Relaxed crystal structures

Sc3MgAg4 (R-3m), relaxed in r2SCAN:
{"group": "R-3m", "cell": {"a": 4.784, "c": 23.556}, "sites": [["Sc", "3a", 0, 0, 0], ["Sc", "6c", 0, 0, 0.2482], ["Ag", "6c", 0, 0, 0.1241], ["Ag", "6c", 0, 0, 0.3748], ["Mg", "3b", 0, 0, 0.5]]}

Sc3Rh4Ga (R-3m), relaxed in r2SCAN:
{"group": "R-3m", "cell": {"a": 4.458, "c": 21.832}, "sites": [["Sc", "3a", 0, 0, 0], ["Sc", "6c", 0, 0, 0.2456], ["Rh", "6c", 0, 0, 0.125], ["Rh", "6c", 0, 0, 0.3764], ["Ga", "3b", 0, 0, 0.5]]}
